Relaxed structures: Cu2SnBr6

One point defect at a time was put into a sheet of Cu2SnBr6: Sn-on-Cu antisite; Br vacancy; Cu-on-Sn antisite. The perfect cell has 36 atoms. Its lattice was held, and the atoms relaxed.

A sheet of Cu2SnBr6, relaxed in r2SCAN:
36
Lattice="13.5368 0 0 -6.7684 11.7233 0 0 0 16.1902" pbc="T T F"
Br 4.59 0.04 6.545
Br 11.359 0.04 6.545
Br 1.124 1.866 6.545
Br 7.892 1.866 6.545
Br 4.439 3.955 6.545
Br 11.207 3.955 6.545
Br 1.206 5.902 6.545
Br 7.975 5.902 6.545
Br -2.261 7.728 6.545
Br 4.508 7.728 6.545
Br 1.054 9.817 6.545
Br 7.823 9.817 6.545
Cu 0 3.908 6.862
Cu 6.768 3.908 6.862
Cu -3.384 9.769 6.862
Cu 3.384 9.769 6.862
Sn 0 0 8.095
Sn 6.768 0 8.095
Sn -3.384 5.862 8.095
Sn 3.384 5.862 8.095
Cu 3.384 1.954 9.328
Cu 10.153 1.954 9.328
Cu 0 7.816 9.328
Cu 6.768 7.816 9.328
Br -1.054 1.906 9.645
Br 5.714 1.906 9.645
Br 2.261 3.995 9.645
Br 9.029 3.995 9.645
Br -1.206 5.822 9.645
Br 5.562 5.822 9.645
Br -4.439 7.768 9.645
Br 2.33 7.768 9.645
Br -1.124 9.857 9.645
Br 5.645 9.857 9.645
Br -4.59 11.683 9.645
Br 2.178 11.683 9.645

A sheet of Cu2SnBr6, relaxed in PBEsol:
36
Lattice="13.3512 0 0 -6.6756 11.5624 0 0 0 16.1902" pbc="T T F"
Br 4.497 0.067 6.552
Br 11.172 0.067 6.552
Br 1.147 1.853 6.552
Br 7.823 1.853 6.552
Br 4.369 3.861 6.552
Br 11.045 3.861 6.552
Br 1.159 5.848 6.552
Br 7.835 5.848 6.552
Br -2.19 7.635 6.552
Br 4.485 7.635 6.552
Br 1.031 9.642 6.552
Br 7.707 9.642 6.552
Cu 0 3.854 6.851
Cu 6.676 3.854 6.851
Cu -3.338 9.635 6.851
Cu 3.338 9.635 6.851
Sn 0 0 8.095
Sn 6.676 0 8.095
Sn -3.338 5.781 8.095
Sn 3.338 5.781 8.095
Cu 3.338 1.927 9.339
Cu 10.013 1.927 9.339
Cu 0 7.708 9.339
Cu 6.676 7.708 9.339
Br -1.031 1.92 9.638
Br 5.644 1.92 9.638
Br 2.19 3.928 9.638
Br 8.866 3.928 9.638
Br -1.159 5.714 9.638
Br 5.517 5.714 9.638
Br -4.369 7.702 9.638
Br 2.306 7.702 9.638
Br -1.147 9.709 9.638
Br 5.528 9.709 9.638
Br -4.497 11.496 9.638
Br 2.179 11.496 9.638

A neutral Sn-on-Cu antisite in a sheet of Cu2SnBr6, 36-atom cell, spin-polarized, relaxed in r2SCAN:
36
Lattice="13.5368 0 0 -6.7684 11.7233 0 0 0 16.1902" pbc="T T F"
Br 1.116 1.748 6.391
Br 11.108 4.021 6.391
Br 7.879 5.933 6.43
Br 1.312 5.954 6.391
Br 4.582 7.795 6.43
Br 7.844 9.719 6.43
Br 11.312 0.033 6.502
Br 4.582 0.092 6.513
Br 7.941 1.847 6.513
Br 4.467 3.918 6.502
Br -2.243 7.771 6.502
Br 1.013 9.784 6.513
Cu 6.796 3.872 6.737
Cu -3.367 9.811 6.737
Cu 3.339 9.763 6.737
Sn 0 3.908 7.916
Sn 3.506 5.938 8.009
Sn 10.025 5.929 8.009
Sn 6.774 11.579 8.009
Sn 6.768 0 8.071
Cu 3.424 1.868 9.386
Cu 10.059 1.963 9.386
Cu 0.055 7.892 9.386
Cu 6.768 7.816 9.468
Br 5.75 1.914 9.647
Br 8.982 4.013 9.617
Br 2.368 7.8 9.617
Br -1.148 9.884 9.647
Br -4.582 11.634 9.617
Br 2.167 11.649 9.647
Br 5.64 5.793 9.656
Br -4.453 7.85 9.656
Br 5.581 9.803 9.656
Br 12.388 1.779 9.768
Br 2.418 3.978 9.768
Br -1.27 5.967 9.768

A neutral Sn-on-Cu antisite in a sheet of Cu2SnBr6, 36-atom cell, spin-polarized, relaxed in PBEsol:
36
Lattice="13.3512 0 0 -6.6756 11.5624 0 0 0 16.1902" pbc="T T F"
Br 1.134 1.713 6.386
Br 10.93 3.943 6.386
Br 1.287 5.907 6.386
Br 7.741 5.875 6.431
Br 4.555 7.702 6.431
Br 7.731 9.547 6.431
Br 4.484 0.123 6.524
Br 11.123 0.065 6.521
Br 7.878 1.836 6.524
Br 4.396 3.819 6.521
Br -2.168 7.679 6.521
Br 0.989 9.603 6.524
Cu 6.703 3.817 6.73
Cu 3.292 9.63 6.73
Cu -3.32 9.678 6.73
Sn 0 3.854 7.905
Sn 9.884 5.848 8.006
Sn 3.46 5.86 8.006
Sn 6.683 11.418 8.006
Sn 6.676 0 8.069
Cu 3.378 1.844 9.392
Cu 9.921 1.934 9.392
Cu 0.052 7.785 9.392
Cu 6.676 7.708 9.478
Br 5.679 1.921 9.647
Br 8.82 3.947 9.606
Br 5.592 5.684 9.648
Br 2.346 7.732 9.606
Br -4.381 7.782 9.648
Br -1.166 9.739 9.647
Br 5.465 9.659 9.648
Br -4.49 11.446 9.606
Br 2.162 11.465 9.647
Br 12.23 1.78 9.766
Br 2.357 3.92 9.766
Br -1.236 5.863 9.766

A neutral Br vacancy in a sheet of Cu2SnBr6, 36-atom cell, spin-polarized, relaxed in r2SCAN:
35
Lattice="13.5368 0 0 -6.7684 11.7233 0 0 0 16.1902" pbc="T T F"
Br 1.008 1.879 6.124
Br 7.758 9.809 6.264
Br -2.338 4.114 6.372
Br 4.453 11.72 6.354
Br 7.91 1.878 6.525
Br 1.239 5.895 6.559
Br 7.942 5.954 6.618
Br 4.549 7.671 6.6
Cu -0.013 3.913 6.704
Br 4.473 3.865 6.674
Br 1.02 9.669 6.652
Br -2.395 7.989 6.754
Cu 3.339 9.675 6.762
Cu 6.824 3.901 6.876
Sn 13.486 0.011 7.715
Cu -3.958 9.447 7.862
Sn -3.344 5.875 8.072
Sn 3.376 5.822 8.158
Sn 6.874 0 8.33
Br -4.328 11.639 8.999
Br -0.933 1.971 9.319
Cu 3.548 2.008 9.288
Cu 10.252 1.981 9.294
Cu 6.675 7.83 9.309
Cu 0.019 7.84 9.47
Br 5.754 9.978 9.506
Br 2.223 3.917 9.65
Br 9.096 3.99 9.621
Br -1.184 5.813 9.625
Br 5.547 5.83 9.736
Br 2.347 7.707 9.737
Br -4.505 7.806 9.697
Br 2.337 11.696 9.764
Br 5.777 2 9.923
Br -1.074 9.823 10.013

A neutral Br vacancy in a sheet of Cu2SnBr6, 36-atom cell, spin-polarized, relaxed in PBEsol:
35
Lattice="13.3512 0 0 -6.6756 11.5624 0 0 0 16.1902" pbc="T T F"
Br 1.019 1.883 6.107
Br 7.624 9.645 6.244
Br 11.013 0.043 6.378
Br 11.016 4.001 6.367
Br 7.809 1.837 6.538
Br 1.165 5.866 6.573
Br 7.777 5.875 6.64
Br 4.52 7.585 6.609
Br 4.378 3.742 6.689
Cu -0.029 3.879 6.658
Br -2.338 7.884 6.745
Br 1.001 9.51 6.692
Cu 3.305 9.552 6.745
Cu 6.699 3.833 6.868
Sn 13.3 0.025 7.711
Cu -3.932 9.292 7.804
Sn -3.303 5.779 8.072
Sn 3.315 5.747 8.16
Sn 0.199 11.559 8.387
Br -4.22 11.462 8.94
Cu 3.514 1.99 9.202
Br -0.885 2.012 9.318
Cu 6.584 7.726 9.333
Cu 10.151 1.971 9.383
Cu 0.011 7.719 9.5
Br 5.646 9.84 9.508
Br 2.163 3.832 9.637
Br 8.925 3.912 9.636
Br -1.144 5.702 9.635
Br 5.493 5.731 9.735
Br -4.439 7.745 9.677
Br 2.316 7.635 9.765
Br 2.409 11.511 9.838
Br 5.717 2.008 9.87
Br -1.099 9.688 9.962

A neutral Cu-on-Sn antisite in a sheet of Cu2SnBr6, 36-atom cell, spin-polarized, relaxed in r2SCAN:
36
Lattice="13.5368 0 0 -6.7684 11.7233 0 0 0 16.1902" pbc="T T F"
Br 7.87 1.854 6.523
Br -2.28 4.048 6.489
Br 4.439 3.981 6.523
Br 7.997 5.889 6.523
Br 4.402 7.725 6.489
Br -2.123 11.673 6.489
Br 11.453 0.115 6.625
Br 1.141 1.747 6.625
Br 1.161 5.808 6.616
Br -2.319 7.814 6.616
Br 1.158 9.825 6.616
Br 7.711 9.861 6.625
Cu 0.03 3.732 6.936
Cu 6.768 3.908 6.865
Cu -3.552 9.831 6.936
Cu 3.521 9.883 6.936
Cu 0 0 8.095
Sn 6.768 0 8.095
Sn -3.384 5.862 8.095
Sn 3.384 5.862 8.095
Cu 3.247 1.84 9.254
Cu 10.32 1.892 9.254
Cu 0 7.816 9.325
Cu 6.738 7.991 9.254
Br -0.942 1.862 9.565
Br 5.61 1.899 9.574
Br 9.087 3.909 9.574
Br 5.607 5.915 9.574
Br 5.627 9.976 9.565
Br -4.685 11.608 9.565
Br 8.891 0.05 9.702
Br 2.366 3.998 9.702
Br -1.228 5.835 9.667
Br 2.33 7.742 9.667
Br 9.048 7.675 9.702
Br -1.101 9.87 9.667

A neutral Cu-on-Sn antisite in a sheet of Cu2SnBr6, 36-atom cell, spin-polarized, relaxed in PBEsol:
36
Lattice="13.3512 0 0 -6.6756 11.5624 0 0 0 16.1902" pbc="T T F"
Br 7.805 1.843 6.529
Br -2.262 3.943 6.504
Br 4.369 3.882 6.529
Br 7.853 5.838 6.529
Br 4.392 7.632 6.504
Br -2.13 11.55 6.504
Br 11.3 0.119 6.636
Br 1.128 1.717 6.636
Br 1.116 5.76 6.611
Br -2.246 7.716 6.611
Br 1.13 9.649 6.611
Br 7.598 9.727 6.636
Cu 0.036 3.697 6.906
Cu 6.676 3.854 6.852
Cu -3.492 9.683 6.906
Cu 3.456 9.745 6.906
Cu 0 0 8.095
Sn 6.676 0 8.095
Sn -3.338 5.781 8.095
Sn 3.338 5.781 8.095
Cu 3.219 1.817 9.284
Cu 10.168 1.88 9.284
Cu 0 7.708 9.339
Cu 6.64 7.866 9.284
Br -0.922 1.836 9.555
Br 5.546 1.913 9.579
Br 8.921 3.846 9.579
Br 5.56 5.803 9.579
Br 5.547 9.846 9.555
Br -4.625 11.444 9.555
Br 8.806 0.012 9.687
Br 2.283 3.931 9.687
Br -1.177 5.724 9.661
Br 8.938 7.62 9.687
Br 2.307 7.681 9.661
Br -1.13 9.72 9.661
